Relaxed point defects in PbCaBi4Nb4O18 (Cm)

Each is one defect in a periodic cell, named by the atoms that it adds and removes. Nearby atoms may have rearranged, and its site needn't be the most stable one. Unless it was free, the lattice is the bulk crystal's, which may come from another functional.

O in place of one Ca atom (Bi16Ca3Nb16O73Pb4, charge -1, atomic moments summing to 0.9 μB), loosely relaxed in r2SCAN:
112
Lattice="-11.0685 0 -0.1305 -5.4998 0 11.0956 -2.7499 12.4864 5.5478" pbc="T T T"
O -6.993 1.688 1.253
O -1.547 1.688 1.402
O -10.926 0.045 2.236
O -5.868 3.926 2.507
O -11.408 4.054 2.498
Nb -10.936 2.278 2.611
Nb -5.455 2.064 2.685
Bi -8.039 4.985 3.099
Bi -2.545 5.023 3.103
O -3.81 2.163 3.678
O -9.43 2.376 3.727
O -12.202 1.636 3.966
O -6.66 1.734 4.112
O -12.316 6.278 4.23
O -9.541 6.23 4.26
O -3.996 6.226 4.317
O -6.753 6.269 4.293
O -13.327 3.916 5.193
O -5.028 8.547 5.249
O -10.604 8.575 5.235
Nb -13.763 2.089 5.338
O -7.787 3.929 5.331
Nb -8.22 2.067 5.417
Nb -10.975 10.421 5.435
Pb -10.921 0.012 5.5
Nb -5.453 10.38 5.497
Pb -8.189 12.485 5.545
Bi -11.124 5.019 5.807
Bi -13.895 7.468 5.751
Bi -5.624 4.993 5.867
Bi -8.386 7.525 5.881
O -9.901 2.219 6.411
O -7.112 10.227 6.431
O -12.658 10.302 6.427
O -4.352 2.237 6.458
O -12.616 1.592 6.807
O -9.752 10.813 6.8
O -7.075 1.642 6.926
O -9.684 6.223 7.044
O -12.44 6.283 7.013
O -4.326 10.766 6.963
O -4.149 6.212 7.09
O -6.913 6.293 7.066
O -10.566 0 7.914
O -5.016 0.002 8.01
O -11.405 3.936 8.026
O -14.157 8.484 8.008
O -8.613 8.552 8.033
O -7.762 12.482 7.963
O -5.864 3.954 8.089
Nb -10.946 2.101 8.172
Nb -5.401 2.12 8.225
Nb -13.632 10.28 8.198
Nb -8.213 10.413 8.226
Ca -13.711 -0.001 8.304
Ca -5.368 12.482 8.41
Bi -13.554 4.975 8.591
Bi -8.034 4.995 8.631
O -12.592 12.163 8.635
Bi -10.808 7.506 8.666
Bi -5.252 7.514 8.651
O -14.916 2.209 9.17
O -9.373 2.166 9.229
O -6.578 10.314 9.233
O -12.162 9.766 9.35
O -12.262 1.621 9.517
O -14.953 10.848 9.511
O -6.682 1.612 9.613
O -9.442 10.707 9.648
O -15.047 6.227 9.772
O -12.277 6.252 9.825
O -6.723 6.271 9.844
O -9.488 6.214 9.863
O -14.123 0.016 10.642
O -16.056 8.574 10.717
O -13.326 3.915 10.758
O -7.76 3.931 10.798
O -5.789 12.477 10.755
Nb -16.507 10.405 10.89
O -11.27 12.45 10.909
Nb -13.723 2.066 10.988
Nb -8.198 2.107 11.028
O -10.484 8.504 10.99
Nb -10.986 10.359 10.965
Pb -8.252 12.462 11.12
Bi -16.632 5.063 11.257
Bi -11.121 4.964 11.433
Bi -13.863 7.493 11.353
Bi -8.38 7.505 11.422
O -15.397 2.238 11.973
O -9.838 2.26 11.99
O -7.092 10.228 12.017
O -12.662 10.254 11.967
O -15.366 10.89 12.361
O -15.194 6.229 12.542
O -9.809 10.812 12.483
O -9.645 6.188 12.641
O -12.431 6.259 12.598
O -6.888 6.279 12.643
O -14.155 8.549 13.584
O -8.59 8.514 13.674
Nb -13.699 10.383 13.726
Nb -8.161 10.354 13.776
Ca -10.921 12.467 13.901
Bi -16.32 7.503 14.124
Bi -10.783 7.511 14.186
O -17.664 10.308 14.723
O -12.121 10.325 14.769
O -15.015 10.871 15.074
O -9.429 10.863 15.174
O -11.255 12.483 16.331
Pb -19.25 12.48 16.419

O in place of one Ca atom (Bi16Ca3Nb16O73Pb4, charge -3, atomic moments summing to 0.9 μB), loosely relaxed in r2SCAN:
112
Lattice="-11.0685 0 -0.1305 -5.4998 0 11.0956 -2.7499 12.4864 5.5478" pbc="T T T"
Pb -10.94 0 -0.085
Pb -5.478 0.001 -0.05
O -7.015 1.718 1.286
O -1.594 1.632 1.352
O -10.822 0.002 2.371
O -5.037 0.002 2.448
O -11.419 3.909 2.355
O -5.814 3.978 2.408
Nb -10.911 2.07 2.578
Nb -5.439 2.099 2.648
Ca -2.603 0.001 2.852
Bi -8.032 4.89 3.149
Bi -2.495 4.987 3.081
O -3.772 2.185 3.626
O -9.42 2.243 3.702
O -12.255 1.731 3.952
O -6.533 2.006 4.146
O -12.274 6.234 4.196
O -9.532 6.182 4.246
O -6.741 6.205 4.275
O -3.974 6.216 4.273
O -7.875 0.002 4.521
O -2.98 0.002 5.196
O -13.367 3.97 5.202
O -10.591 8.542 5.235
O -5.02 8.564 5.234
O -7.855 3.873 5.319
Nb -8.236 1.917 5.39
Nb -2.725 2.146 5.439
Nb -10.941 10.406 5.412
Nb -5.455 10.402 5.437
Pb -11.212 0.001 5.482
Pb -5.428 0 5.48
Bi -11.102 5.012 5.818
Bi -13.907 7.475 5.751
Bi -5.666 4.917 5.871
Bi -8.386 7.516 5.855
O -4.389 2.268 6.406
O -9.934 2.36 6.398
O -7.109 10.24 6.373
O -12.652 10.304 6.352
O -12.656 1.654 6.806
O -9.764 10.772 6.833
O -7.037 1.609 6.869
O -4.342 10.856 6.899
O -9.698 6.244 7.035
O -12.46 6.283 6.99
O -6.92 6.263 7.042
O -4.164 6.203 7.067
O -4.963 0.002 7.942
O -14.167 8.579 7.903
O -10.738 0 7.992
O -8.561 8.509 7.956
Nb -10.927 2.129 8.112
O -5.885 3.924 8.057
O -11.424 3.973 8.071
Nb -13.661 10.418 8.125
Nb -5.399 2.082 8.215
Nb -8.191 10.388 8.195
Ca -13.64 0.001 8.317
Ca -8.194 0 8.339
Bi -13.543 5.001 8.565
Bi -8.036 5.009 8.628
Bi -5.244 7.499 8.629
Bi -10.781 7.594 8.694
O -14.906 2.194 9.141
O -9.356 2.164 9.164
O -6.525 10.306 9.176
O -12.172 10.248 9.253
O -12.255 1.689 9.531
O -15.007 10.759 9.498
O -6.694 1.613 9.568
O -15.023 6.254 9.744
O -9.285 10.482 9.692
O -12.281 6.306 9.793
O -9.491 6.281 9.824
O -6.723 6.271 9.821
O -14.037 0.002 10.643
O -8.569 0.002 10.71
O -16.118 8.518 10.749
O -13.339 3.946 10.782
O -7.767 3.923 10.781
O -10.607 8.615 10.868
Nb -10.986 10.569 10.937
Nb -13.691 2.081 10.961
Nb -8.205 2.085 10.985
Nb -5.474 10.342 10.986
Bi -16.656 5.011 11.3
Bi -11.138 4.968 11.403
Bi -13.851 7.474 11.367
Bi -8.417 7.569 11.419
O -11.738 12.485 11.698
O -15.403 2.187 11.899
O -9.86 2.25 11.92
O -12.684 10.124 11.948
O -7.137 10.222 11.956
O -15.406 10.834 12.353
O -9.785 10.88 12.417
O -15.21 6.205 12.539
O -12.448 6.244 12.582
O -9.67 6.223 12.59
O -6.914 6.283 12.614
O -14.175 8.514 13.622
O -8.632 8.562 13.607
Nb -13.677 10.358 13.659
Nb -8.15 10.404 13.762
Bi -16.293 7.487 14.112
Bi -10.787 7.476 14.174
O -17.657 10.298 14.69
O -12.108 10.325 14.713
O -15.007 10.8 15.078
O -9.445 10.875 15.115

O in place of one Nb atom (Bi16Ca4Nb15O73Pb4, charge +1, atomic moments summing to 1.7 μB), loosely relaxed in r2SCAN:
112
Lattice="-11.0685 0 -0.1305 -5.4998 0 11.0956 -2.7499 12.4864 5.5478" pbc="T T T"
Pb -5.449 0.006 0.011
O -7.117 1.631 1.357
O -1.614 1.567 1.378
O -4.932 0.002 2.334
O -11.502 3.917 2.478
O -5.907 3.901 2.523
Nb -10.927 2.096 2.602
Nb -5.355 2.103 2.669
Bi -8.133 5.012 2.935
Ca -8.15 0.199 3.004
Bi -2.493 5.019 3.095
O -9.342 2.246 3.44
O -3.681 2.258 3.614
O -12.206 1.466 4.041
O -6.366 1.453 4.138
O -12.358 6.347 4.239
O -9.553 6.244 4.251
O -6.852 6.162 4.337
O -4.071 6.198 4.391
O -13.317 3.95 5.22
O -10.505 8.595 5.228
O -5.058 8.58 5.261
Nb -2.703 2.16 5.45
Pb -10.953 0.055 5.501
Nb -10.965 10.424 5.495
Nb -5.461 10.417 5.474
Pb -13.742 12.465 5.474
Pb -5.59 0.11 5.693
O -8.493 3.907 5.684
Bi -11.125 5.087 5.803
Bi -13.89 7.522 5.791
Bi -8.342 7.48 5.808
Bi -5.531 5.047 5.86
O -10.134 2.413 6.143
O -8.735 2.692 6.111
O -12.654 10.204 6.402
O -4.282 2.306 6.487
O -7.125 10.238 6.453
O -12.566 1.554 6.757
O -4.314 10.873 6.935
O -6.741 1.345 6.957
O -12.469 6.334 7.045
O -9.65 6.256 7.043
O -9.857 10.879 6.991
O -4.144 6.213 7.103
O -6.886 6.278 7.081
O -10.54 0.025 7.795
O -13.281 12.46 7.908
O -11.392 3.956 8.023
O -14.221 8.6 8.022
Nb -11.005 2.12 8.195
Nb -5.435 2.138 8.24
O -5.823 3.954 8.197
O -8.65 8.634 8.18
Nb -13.651 10.406 8.187
Nb -8.121 10.435 8.248
Ca -13.69 0.002 8.327
Ca -8.177 0.037 8.329
Ca -5.378 12.465 8.44
Bi -13.558 5.011 8.582
Bi -10.78 7.536 8.644
Bi -8.038 5 8.664
Bi -5.285 7.501 8.663
O -14.865 2.016 9.145
O -9.344 2.166 9.095
O -12.041 10.19 9.172
O -6.465 10.264 9.198
O -12.225 1.66 9.549
O -6.686 1.609 9.618
O -14.928 10.975 9.593
O -15.046 6.231 9.768
O -12.285 6.269 9.848
O -9.224 11.101 9.783
O -9.522 6.196 9.851
O -6.744 6.271 9.886
O -16.036 8.554 10.749
O -10.458 8.566 10.743
O -11.521 12.303 10.738
O -13.344 3.899 10.789
O -7.76 3.907 10.831
O -6.206 12.466 10.769
Nb -13.785 2.081 10.973
Nb -8.195 2.067 11.009
Nb -5.497 10.338 11.044
Nb -11.016 10.376 11.031
Bi -16.682 4.998 11.311
Bi -13.882 7.458 11.324
Bi -11.095 4.976 11.392
Bi -8.368 7.501 11.429
O -15.49 2.235 11.849
O -9.897 2.243 11.903
O -7.099 10.03 12.014
O -12.608 10.087 12.002
O -15.371 10.948 12.316
O -9.77 10.945 12.403
O -15.167 6.183 12.581
O -12.457 6.228 12.598
O -9.683 6.2 12.634
O -6.886 6.279 12.662
O -7.6 12.307 13.373
O -8.717 8.517 13.63
O -14.191 8.551 13.605
Nb -13.738 10.371 13.732
Nb -8.141 10.347 13.814
Bi -10.791 7.486 14.222
Bi -16.324 7.558 14.154
O -17.694 10.218 14.782
O -12.177 10.338 14.782
O -15.03 10.853 15.069
O -9.475 10.853 15.118
O -16.795 12.445 16.268
O -11.309 12.484 16.256

O in place of one Nb atom (Bi16Ca4Nb15O73Pb4, charge +3), loosely relaxed in r2SCAN:
112
Lattice="-11.0685 0 -0.1305 -5.4998 0 11.0956 -2.7499 12.4864 5.5478" pbc="T T T"
Pb -5.479 0.441 0.216
O -7.178 1.449 1.191
O -1.596 1.589 1.379
O -10.6 0.027 2.401
O -11.441 3.898 2.476
Nb -10.965 2.08 2.659
Ca -2.713 0.019 2.826
Ca -8.094 0.061 2.88
O -4.997 2.579 3.149
Bi -8.147 5.023 3.057
Bi -2.534 5.021 3.075
O -5.248 3.859 3.302
O -3.701 2.272 3.463
O -9.334 2.199 3.631
O -12.33 1.6 4.035
O -9.562 6.194 4.241
O -12.32 6.287 4.265
O -6.751 6.252 4.252
O -3.995 6.252 4.314
O -6.659 1.249 4.436
O -3.413 0.062 5.128
O -10.533 8.64 5.134
O -4.962 8.561 5.208
O -13.423 3.945 5.261
O -7.76 3.906 5.268
Nb -13.8 2.139 5.445
Nb -8.196 2.099 5.477
Nb -5.537 10.322 5.469
Nb -10.977 10.469 5.474
Pb -13.813 12.453 5.507
Bi -13.877 7.488 5.72
Bi -11.148 5.018 5.766
Bi -5.569 5.05 5.77
Bi -8.364 7.54 5.86
O -9.968 2.216 6.358
O -4.491 2.296 6.375
O -7.129 9.906 6.409
O -12.676 10.241 6.4
O -12.715 1.597 6.884
O -4.367 10.872 6.912
O -7.186 1.689 7.045
O -9.692 6.2 7.025
O -12.428 6.282 7.026
O -9.924 10.828 6.986
O -4.129 6.248 7.089
O -6.883 6.318 7.075
O -5.046 0.017 7.735
O -7.711 12.201 7.68
O -8.722 8.497 8.025
O -11.455 3.892 8.1
O -14.173 8.6 8.086
Nb -10.871 2.116 8.157
Nb -5.464 2.15 8.215
O -5.819 3.967 8.21
Nb -8.132 10.311 8.201
Nb -13.711 10.402 8.153
Bi -13.603 4.978 8.546
Bi -10.84 7.477 8.537
Bi -8.014 5.037 8.581
Bi -5.267 7.474 8.618
O -14.867 2.053 9.086
O -9.269 2.208 9.108
O -6.547 10.183 9.223
O -12.078 10.326 9.18
O -6.689 1.564 9.63
O -15.035 10.935 9.563
O -12.047 1.455 9.656
O -9.285 10.936 9.703
O -15.049 6.239 9.793
O -12.297 6.236 9.812
O -9.573 6.187 9.825
O -6.761 6.286 9.864
O -13.321 3.86 10.679
O -11.489 12.481 10.741
O -10.549 8.557 10.842
Nb -13.861 2.083 10.914
O -7.765 4 10.902
O -16.091 8.533 10.902
Nb -16.508 10.321 10.912
Nb -8.169 2.199 10.996
Nb -11.062 10.34 10.975
Pb -13.737 12.483 11.079
Bi -11.067 5.016 11.234
Pb -8.264 12.37 11.154
Bi -16.641 5.03 11.325
Bi -13.853 7.436 11.365
Bi -8.337 7.474 11.391
O -9.901 2.304 11.714
O -7.184 10.288 11.918
O -15.434 2.269 11.95
O -12.644 10.194 11.987
O -9.809 11.017 12.349
O -15.425 10.941 12.385
O -15.128 6.173 12.607
O -12.379 6.185 12.592
O -9.633 6.176 12.601
O -6.873 6.302 12.653
O -13.307 12.465 13.396
O -14.252 8.636 13.635
O -8.628 8.565 13.598
Nb -13.707 10.433 13.825
Nb -8.182 10.374 13.784
Ca -16.476 12.466 13.89
Ca -10.955 12.468 13.954
Bi -10.805 7.497 14.128
Bi -16.318 7.561 14.137
O -17.642 10.353 14.635
O -12.059 10.227 14.708
O -9.47 10.926 15.111
O -14.778 11.046 15.323
O -16.909 12.431 16.189
O -11.647 12.417 16.287

O in place of one Nb atom (Bi16Ca4Nb15O73Pb4, charge -1), loosely relaxed in r2SCAN:
112
Lattice="-11.0685 0 -0.1305 -5.4998 0 11.0956 -2.7499 12.4864 5.5478" pbc="T T T"
O -1.616 1.562 1.318
O -7.112 1.609 1.36
O -11.46 3.939 2.428
O -5.904 3.917 2.445
Nb -10.964 2.102 2.56
Nb -5.353 2.102 2.624
Ca -2.623 0 2.858
Ca -8.178 0.179 2.956
Bi -8.067 4.956 2.988
Bi -2.47 4.986 3.121
O -9.427 2.163 3.509
O -3.759 2.303 3.606
O -6.43 1.45 4.03
O -12.321 1.586 3.963
O -6.774 6.125 4.328
O -12.276 6.235 4.261
O -9.503 6.187 4.281
O -3.979 6.21 4.359
O -3.405 0.011 5.151
O -10.563 8.579 5.232
Nb -13.777 2.119 5.346
O -13.325 3.935 5.264
O -5.023 8.563 5.265
Nb -5.46 10.4 5.446
Pb -10.815 0.246 5.482
Nb -10.999 10.42 5.479
Pb -13.758 12.484 5.454
Pb -5.605 0.092 5.582
O -7.579 3.623 5.758
Bi -13.864 7.502 5.815
Bi -8.34 7.466 5.842
Bi -11.115 4.952 5.882
Bi -5.496 4.975 5.912
O -7.988 2.359 6.118
O -4.447 2.328 6.383
O -10.447 2.409 6.358
O -12.697 10.209 6.377
O -7.148 10.217 6.375
O -7.006 1.539 6.789
O -12.841 1.543 6.873
O -4.351 10.866 6.922
O -12.449 6.279 7.045
O -9.895 10.889 6.956
O -9.613 6.187 7.055
O -4.118 6.238 7.142
O -6.867 6.276 7.075
O -5.06 0.056 7.818
O -10.588 0.003 7.929
O -13.353 12.438 7.898
O -7.666 12.465 7.858
O -14.219 8.58 7.992
Nb -10.965 2.175 8.128
O -5.801 3.981 8.145
O -8.649 8.599 8.052
Nb -5.338 2.163 8.233
O -11.453 4.026 8.23
Nb -13.701 10.407 8.19
Nb -8.113 10.424 8.199
Bi -13.536 5.031 8.62
Bi -8.022 4.986 8.593
Bi -5.267 7.517 8.677
Bi -10.763 7.554 8.653
O -9.32 2.18 9.109
O -14.882 2.152 9.16
O -12.099 10.181 9.172
O -6.516 10.224 9.179
O -6.701 1.623 9.509
O -15.028 10.898 9.546
O -12.321 1.634 9.56
O -9.231 10.983 9.714
O -9.487 6.204 9.825
O -15.064 6.266 9.818
O -12.296 6.328 9.876
O -6.756 6.267 9.869
O -10.428 8.56 10.686
O -11.312 12.255 10.707
O -7.734 3.909 10.828
O -16.12 8.571 10.808
Nb -8.209 2.088 10.94
O -13.338 3.942 10.871
Nb -16.529 10.393 10.911
Pb -10.953 0.017 11.028
Nb -13.701 2.093 10.969
Nb -11.026 10.387 11.025
Bi -16.66 4.992 11.314
Bi -11.111 4.984 11.386
Bi -13.894 7.487 11.395
Bi -8.346 7.466 11.374
O -15.47 2.201 11.846
O -9.901 2.248 11.858
O -12.64 10.11 11.981
O -7.172 10.245 11.971
O -15.434 10.919 12.371
O -9.819 10.87 12.466
O -15.162 6.158 12.611
O -12.458 6.239 12.627
O -9.673 6.218 12.61
O -6.887 6.264 12.65
O -14.214 8.567 13.589
O -8.618 8.512 13.694
Nb -13.741 10.411 13.722
Nb -8.18 10.331 13.757
Ca -16.478 12.465 13.919
Ca -10.96 12.482 13.906
Bi -16.296 7.49 14.181
Bi -10.769 7.453 14.243
O -12.156 10.303 14.745
O -17.696 10.377 14.708
O -15.027 10.832 15.103
O -9.476 10.857 15.11
O -11.314 12.471 16.226
O -16.851 12.458 16.278

O in place of one Nb atom (Bi16Ca4Nb15O73Pb4, charge -3), loosely relaxed in r2SCAN:
112
Lattice="-11.0685 0 -0.1305 -5.4998 0 11.0956 -2.7499 12.4864 5.5478" pbc="T T T"
Pb -5.509 0.26 0.29
O -7.317 1.559 1.302
O -1.592 1.597 1.367
O -10.59 0.014 2.371
O -11.45 3.956 2.387
Nb -10.989 2.126 2.544
Ca -2.667 0.096 2.847
Ca -8.187 0.017 2.866
O -5.169 4.127 2.867
Bi -8.037 5.003 3.141
Bi -2.59 4.973 3.144
O -5.019 2.77 3.327
O -3.56 2.43 3.475
O -9.495 2.253 3.673
O -12.307 1.691 3.943
O -7 1.522 4.126
O -9.519 6.17 4.243
O -12.27 6.276 4.274
O -6.731 6.295 4.32
O -3.953 6.292 4.353
O -3.084 0.013 5.158
O -10.566 8.572 5.214
O -4.968 8.604 5.24
O -13.347 3.973 5.286
Pb -5.498 0.09 5.38
Nb -13.784 2.126 5.35
Nb -8.187 2.123 5.401
O -7.818 3.985 5.398
Nb -10.99 10.425 5.426
Pb -13.802 12.485 5.442
Pb -11.014 0.034 5.48
Nb -5.531 10.408 5.48
Bi -11.14 4.977 5.822
Bi -5.573 5.021 5.842
Bi -13.837 7.502 5.796
Bi -8.373 7.532 5.929
O -4.453 2.246 6.315
O -10.028 2.168 6.352
O -7.145 10.053 6.428
O -12.7 10.253 6.355
O -12.699 1.617 6.838
O -7.134 1.557 6.923
O -9.912 10.864 6.918
O -4.367 10.886 6.932
O -12.43 6.262 7.045
O -9.678 6.172 7.051
O -4.131 6.244 7.1
O -6.867 6.317 7.097
O -11.4 3.922 8.042
O -5.864 3.918 8.046
O -8.707 8.466 7.982
O -14.153 8.558 7.986
O -7.654 12.189 8.037
Nb -10.925 2.078 8.139
Nb -13.729 10.401 8.136
Nb -5.446 2.069 8.181
Ca -13.712 0.009 8.335
Nb -8.159 10.336 8.277
Bi -13.507 4.944 8.629
Bi -7.987 4.992 8.623
Bi -10.781 7.472 8.676
Bi -5.214 7.499 8.679
O -14.92 2.159 9.071
O -9.305 2.152 9.108
O -12.178 10.275 9.196
O -6.64 9.993 9.344
O -12.255 1.638 9.533
O -15.08 10.83 9.469
O -6.687 1.601 9.561
O -9.506 10.762 9.603
O -14.994 6.236 9.794
O -12.234 6.193 9.868
O -9.483 6.179 9.874
O -6.703 6.269 9.852
O -13.298 3.925 10.789
O -7.699 3.934 10.811
O -10.575 8.524 10.83
O -11.441 12.377 10.779
Nb -13.776 2.095 10.926
O -15.963 8.559 10.859
Nb -16.511 10.365 10.927
Nb -8.236 2.111 10.991
Nb -11.036 10.381 11.03
Bi -16.653 4.987 11.332
Bi -13.818 7.421 11.402
Bi -8.319 7.521 11.436
Bi -10.991 4.887 11.501
O -9.896 2.357 11.734
O -15.514 2.272 11.838
O -12.712 10.158 11.96
O -7.122 10.223 11.992
O -15.419 10.893 12.418
O -9.887 10.854 12.465
O -15.104 6.132 12.613
O -9.597 6.223 12.64
O -6.847 6.314 12.63
O -12.345 6.167 12.672
O -13.347 12.455 13.462
O -7.753 12.468 13.486
O -14.163 8.546 13.621
O -8.628 8.567 13.592
Nb -13.732 10.397 13.76
Nb -8.158 10.428 13.771
Ca -10.967 12.476 13.938
Bi -16.3 7.483 14.146
Bi -10.742 7.559 14.222
O -17.669 10.272 14.692
O -12.113 10.305 14.754
O -14.997 10.859 15.127
O -9.461 10.872 15.128
O -16.899 12.445 16.175
O -11.331 12.477 16.31

O in place of one Nb atom (Bi16Ca4Nb15O73Pb4, charge -5), loosely relaxed in r2SCAN:
112
Lattice="-11.0685 0 -0.1305 -5.4998 0 11.0956 -2.7499 12.4864 5.5478" pbc="T T T"
Pb -5.494 0.017 -0.008
O -7.126 1.589 1.274
O -1.641 1.524 1.41
O -11.399 3.945 2.421
O -5.88 3.954 2.423
Nb -10.961 2.099 2.557
Nb -5.426 2.111 2.637
Ca -8.17 0.177 2.894
Bi -8.085 4.948 3.023
Bi -2.45 4.941 3.159
O -9.422 2.137 3.506
O -3.82 2.208 3.658
O -6.641 1.657 3.946
O -12.265 1.604 3.953
O -9.54 6.302 4.034
O -12.259 6.24 4.217
O -6.681 6.13 4.26
O -3.922 6.216 4.315
O -13.289 3.872 5.196
O -10.527 8.521 5.225
O -5.031 8.539 5.283
Pb -10.744 0.249 5.449
Nb -13.778 2.033 5.378
O -8.515 4.726 5.364
Pb -5.754 0.157 5.547
Nb -10.989 10.347 5.456
Nb -5.478 10.377 5.472
Pb -13.72 12.449 5.466
Bi -8.367 7.231 5.756
Bi -13.849 7.458 5.779
Bi -11.039 4.82 5.911
Bi -5.586 4.867 5.957
O -7.659 3.923 6.239
O -4.394 2.271 6.44
O -10.262 2.37 6.377
O -12.667 10.157 6.382
O -7.15 10.2 6.4
O -12.739 1.589 6.896
O -9.867 10.834 6.927
O -4.368 10.85 6.944
O -12.461 6.241 7.017
O -6.909 1.39 7.137
O -9.697 6.162 7.146
O -4.122 6.206 7.121
O -6.809 6.301 7.145
O -10.543 0.011 7.93
O -13.286 12.397 7.909
O -7.763 12.459 7.934
O -14.225 8.549 7.952
Nb -10.883 2.132 8.127
O -11.426 3.991 8.131
O -8.593 8.506 8.091
Nb -5.5 2.037 8.212
O -5.781 3.943 8.197
Nb -8.176 10.343 8.22
Nb -13.699 10.375 8.194
Ca -13.693 0.003 8.38
Ca -5.424 12.464 8.444
Bi -13.577 5.019 8.536
Bi -7.976 4.929 8.551
Bi -10.767 7.528 8.668
Bi -5.271 7.535 8.65
O -14.855 2.037 9.152
O -9.267 2.192 9.156
O -12.156 10.085 9.218
O -6.558 10.288 9.224
O -14.989 10.871 9.528
O -12.241 1.635 9.563
O -9.428 10.74 9.603
O -15.043 6.258 9.743
O -6.628 1.654 9.756
O -12.306 6.28 9.804
O -9.513 6.19 9.859
O -6.718 6.275 9.885
O -16.044 8.617 10.74
O -11.252 12.237 10.668
O -13.386 3.943 10.837
O -10.502 8.477 10.797
O -5.842 12.484 10.756
Nb -13.758 2.106 10.861
O -7.764 3.908 10.946
Nb -16.531 10.452 10.934
Nb -8.203 2.085 11.02
Nb -10.997 10.352 11.036
Bi -16.658 5.008 11.263
Bi -13.903 7.518 11.33
Bi -11.136 4.998 11.381
Bi -8.372 7.47 11.398
O -15.475 2.155 11.84
O -9.928 2.206 11.873
O -12.672 10.168 11.955
O -7.114 10.175 12.011
O -15.409 10.919 12.406
O -15.239 6.247 12.477
O -9.855 10.79 12.509
O -9.679 6.184 12.611
O -6.901 6.242 12.643
O -12.471 6.274 12.576
O -14.217 8.577 13.513
O -8.616 8.509 13.628
O -7.676 12.373 13.63
Nb -13.728 10.395 13.706
Nb -8.128 10.372 13.796
Ca -10.937 12.469 13.946
Bi -16.395 7.537 14.064
Bi -10.72 7.466 14.214
O -17.654 10.167 14.749
O -12.146 10.277 14.748
O -15.001 10.813 15.097
O -9.46 10.798 15.156
O -16.832 12.382 16.259
O -11.322 12.447 16.258

O in place of one Nb atom (Bi16Ca4Nb15O73Pb4, charge +2, atomic moments summing to 0.9 μB), loosely relaxed in r2SCAN:
112
Lattice="-11.0685 0 -0.1305 -5.4998 0 11.0956 -2.7499 12.4864 5.5478" pbc="T T T"
Pb -5.44 0.008 0.01
O -7.094 1.637 1.364
O -1.602 1.581 1.404
O -4.934 0.007 2.335
O -11.51 3.895 2.521
O -5.888 3.901 2.544
Nb -10.887 2.092 2.61
Nb -5.367 2.1 2.662
Bi -8.136 5.01 2.931
Ca -8.159 0.209 3.02
Bi -2.492 5.013 3.087
O -9.295 2.277 3.418
O -3.64 2.231 3.608
O -12.117 1.375 4.106
O -6.357 1.464 4.152
O -12.371 6.35 4.244
O -9.556 6.238 4.25
O -6.86 6.162 4.348
O -4.072 6.204 4.395
O -13.291 3.929 5.213
O -10.502 8.598 5.21
O -5.06 8.59 5.258
Nb -2.737 2.159 5.418
Nb -10.951 10.423 5.481
Nb -5.454 10.421 5.497
Pb -13.725 12.474 5.478
Pb -11.101 0.041 5.564
Pb -5.607 0.106 5.705
O -8.523 3.873 5.697
Bi -11.121 5.085 5.793
Bi -13.881 7.514 5.772
Bi -8.334 7.465 5.791
Bi -5.532 5.053 5.863
O -10.175 2.372 6.113
O -8.766 2.646 6.083
O -12.639 10.201 6.403
O -4.236 2.326 6.528
O -7.116 10.234 6.481
O -12.528 1.455 6.702
O -6.732 1.387 6.954
O -12.465 6.337 7.046
O -9.647 6.26 7.044
O -9.828 10.863 6.977
O -4.301 10.868 6.959
O -4.138 6.219 7.104
O -6.883 6.281 7.085
O -10.509 0.011 7.695
O -13.246 12.469 7.877
O -11.392 3.945 8.007
O -14.231 8.631 8.071
Nb -10.997 2.123 8.18
O -5.814 3.969 8.221
O -8.641 8.646 8.24
Nb -13.611 10.41 8.173
Nb -8.137 10.443 8.247
Ca -13.71 0.003 8.323
Ca -8.17 0.05 8.335
Nb -5.444 2.152 8.26
Ca -5.374 12.469 8.43
Bi -13.568 5.013 8.581
Bi -10.788 7.521 8.63
Bi -8.037 5 8.667
Bi -5.285 7.499 8.656
O -9.356 2.135 9.099
O -11.986 10.158 9.129
O -14.869 2.01 9.159
O -6.435 10.301 9.203
O -12.23 1.639 9.515
O -6.692 1.618 9.631
O -14.821 11.072 9.661
O -15.054 6.224 9.77
O -12.288 6.265 9.843
O -9.279 11.133 9.766
O -9.527 6.196 9.858
O -6.746 6.275 9.894
O -8.548 0 10.737
O -16.014 8.58 10.734
O -11.806 12.274 10.696
O -13.325 3.89 10.776
O -7.77 3.908 10.831
O -10.492 8.566 10.778
O -6.22 12.474 10.78
Nb -13.774 2.078 10.968
Nb -8.183 2.067 11.033
Nb -5.52 10.342 11.016
Nb -11.051 10.358 11
Bi -16.677 4.999 11.302
Bi -13.871 7.449 11.318
Bi -11.09 4.979 11.387
Bi -8.373 7.494 11.432
O -15.473 2.244 11.854
O -9.891 2.245 11.914
O -12.604 10.029 12.014
O -7.055 10.034 12.049
O -15.301 11.036 12.246
O -9.789 11.002 12.349
O -15.169 6.179 12.579
O -12.452 6.224 12.599
O -9.678 6.196 12.641
O -6.889 6.274 12.662
O -7.621 12.312 13.378
O -14.208 8.548 13.612
O -8.743 8.541 13.609
Nb -13.73 10.355 13.728
Nb -8.162 10.362 13.827
Bi -16.329 7.551 14.148
Bi -10.793 7.49 14.213
O -17.72 10.224 14.793
O -12.199 10.365 14.804
O -15.053 10.864 15.032
O -9.5 10.861 15.112
O -16.783 12.447 16.28
